Relaxed structures: F-43m InSb(110) on Pm-3m SrTiO3(110)

2 cells of InSb(110) on 3 of SrTiO3(110), with [001] along [1-11]; the film is strained by +3.5% and +3.5% in the plane and −2.2% along its normal. The learned potential PET-MAD placed the film on the substrate, for up to three pairs of terminations. DFT then relaxed up to 6 Å on each side of the interface, with the rest of the substrate held and the rest of the film rigid, and the same atoms of each slab alone.

The interface (20 In, 63 O, 20 Sb, 21 Sr and 21 Ti atoms), relaxed in r2SCAN+rVV10:
145
Lattice="3.902 5.5182 0 -7.804 5.5182 0 0 0 56" pbc="T T F"
O -5.85 4.438 7.501
O -1.948 4.438 7.501
O 1.954 4.438 7.501
O 0.002 2.602 8.407
O -3.9 8.12 8.407
O 0.002 8.12 8.407
Ti -1.95 3.034 8.53
Ti 1.952 3.034 8.53
Ti -1.95 8.552 8.53
Sr 0.002 0.075 8.583
Sr -3.901 5.593 8.583
Sr 0.001 5.593 8.583
O -5.852 6.721 9.82
O -1.95 6.721 9.82
O 1.952 6.721 9.82
O -1.952 3.964 10.08
O 1.951 3.964 10.08
O -1.952 9.482 10.08
O -3.902 5.501 11.315
O 0 5.502 11.315
Ti -5.851 5.583 11.307
Ti -1.949 5.583 11.307
Ti 1.953 5.583 11.307
O -3.902 11.02 11.315
Sr -3.901 2.793 11.353
Sr 0.001 2.793 11.353
Sr -3.901 8.312 11.353
O -1.951 1.38 12.7
O -5.853 4.139 12.7
O -1.951 4.139 12.7
O 1.951 4.139 12.7
O -5.853 6.898 12.7
O -1.951 6.898 12.7
Sr 0 0 14.079
O -3.902 2.759 14.079
Ti -1.951 2.759 14.079
O 0 2.759 14.079
Ti 1.951 2.759 14.079
Sr -3.902 5.518 14.079
Sr 0 5.518 14.079
O -3.902 8.277 14.079
Ti -1.951 8.277 14.079
O -1.951 1.38 15.459
O -5.853 4.139 15.459
O -1.951 4.139 15.459
O 1.951 4.139 15.459
O -5.853 6.898 15.459
O -1.951 6.898 15.459
O 0 0 16.838
Sr -3.902 2.759 16.838
Sr 0 2.759 16.838
Ti -5.853 5.518 16.838
O -3.902 5.518 16.838
Ti -1.951 5.518 16.838
O 0 5.518 16.838
Ti 1.951 5.518 16.838
Sr -3.902 8.277 16.838
O -1.951 1.38 18.218
O -5.853 4.139 18.218
O -1.951 4.139 18.218
O 1.951 4.139 18.218
O -5.853 6.898 18.218
O -1.951 6.898 18.218
Sr 0 0 19.597
O -3.902 2.759 19.597
Ti -1.951 2.759 19.597
O 0 2.759 19.597
Ti 1.951 2.759 19.597
Sr -3.902 5.518 19.597
Sr 0 5.518 19.597
O -3.902 8.277 19.597
Ti -1.951 8.277 19.597
O -5.834 4.154 21.019
O -1.952 4.202 20.967
O 1.929 4.19 20.958
O -1.931 1.445 21.091
O -5.852 6.937 21.086
O -1.975 6.962 21.104
Sr 0.022 2.716 22.269
Sr -3.886 2.775 22.268
Ti -1.948 5.525 22.322
Ti 1.957 5.513 22.336
Sr -3.928 8.29 22.303
Ti -5.856 5.526 22.367
O -3.898 5.501 22.443
O -0.006 5.593 22.4
O -3.907 10.96 22.402
O -1.867 3.914 23.621
O 1.82 3.944 23.615
O -1.912 9.573 23.822
O -5.929 6.724 23.95
O 2.04 6.657 23.995
O -1.992 6.583 24.068
Ti -1.906 2.778 24.997
Sr 0.04 5.419 24.985
O 0.05 8.081 25.049
O -3.962 8.179 24.963
Ti -1.913 8.208 25.031
Ti 1.977 2.836 25.05
Sr -3.935 5.411 25.052
Sr -3.86 10.965 25.128
O -0.031 2.598 25.32
O 1.977 4.414 26.219
O -2.041 4.233 26.328
O -2.046 8.772 26.732
Sb -5.457 6.869 27.915
In 1.425 4.016 28.211
Sb -1.435 4.766 28.166
In -2.705 7.509 28.279
Sb 2.423 5.786 30.228
In -2.447 3.016 30.268
In -6.396 5.787 30.35
Sb -1.418 8.666 30.442
Sb -1.473 4.448 32.57
In 1.424 4.405 32.569
Sb -5.375 7.207 32.57
In -2.478 7.164 32.569
In -2.478 3.026 34.825
In -6.38 5.785 34.825
Sb 2.429 5.828 34.826
Sb -1.473 8.587 34.826
Sb -1.473 4.448 37.082
In 1.424 4.405 37.082
Sb -5.375 7.207 37.082
In -2.478 7.164 37.082
In -2.478 3.026 39.338
In -6.38 5.785 39.338
Sb 2.429 5.828 39.339
Sb -1.473 8.587 39.339
Sb -1.473 4.448 41.595
In 1.424 4.405 41.594
Sb -5.375 7.207 41.595
In -2.478 7.164 41.594
In -2.478 3.026 43.85
In -6.38 5.785 43.85
Sb 2.429 5.828 43.851
Sb -1.473 8.587 43.851
Sb -1.44 4.487 46.09
Sb -5.342 7.246 46.09
In 1.447 4.43 46.15
In -2.455 7.189 46.15
In -2.753 2.645 47.764
In -6.655 5.404 47.764
Sb 2.333 5.697 48.557
Sb -1.569 8.456 48.557

The strained slab of F-43m InSb(110) alone (20 In and 20 Sb atoms), relaxed in r2SCAN+rVV10:
40
Lattice="3.902 5.5182 0 -7.804 5.5182 0 0 0 34.56" pbc="T T F"
Sb -1.583 4.329 6.915
Sb -5.484 7.088 6.915
In 1.138 4.037 7.72
In -2.765 6.796 7.72
In -2.467 3.08 9.322
In -6.369 5.839 9.321
Sb 2.445 5.888 9.397
Sb -1.457 8.647 9.397
In 1.403 4.424 11.636
Sb -1.493 4.468 11.637
Sb -5.395 7.227 11.637
In -2.499 7.183 11.636
In -2.499 3.045 13.892
In -6.401 5.804 13.892
Sb 2.409 5.847 13.893
Sb -1.493 8.606 13.893
In 1.403 4.424 16.148
Sb -1.493 4.468 16.149
Sb -5.395 7.227 16.149
In -2.499 7.183 16.148
In -2.499 3.045 18.405
In -6.401 5.804 18.405
Sb 2.409 5.847 18.405
Sb -1.493 8.606 18.405
In 1.403 4.424 20.661
Sb -1.493 4.468 20.662
Sb -5.395 7.227 20.662
In -2.499 7.183 20.661
In -2.499 3.045 22.917
In -6.401 5.804 22.917
Sb 2.409 5.847 22.918
Sb -1.493 8.606 22.918
In 1.426 4.449 25.217
Sb -1.461 4.506 25.157
In -2.476 7.208 25.217
Sb -5.362 7.265 25.157
In -2.774 2.664 26.831
In -6.676 5.423 26.831
Sb 2.312 5.716 27.623
Sb -1.59 8.475 27.623
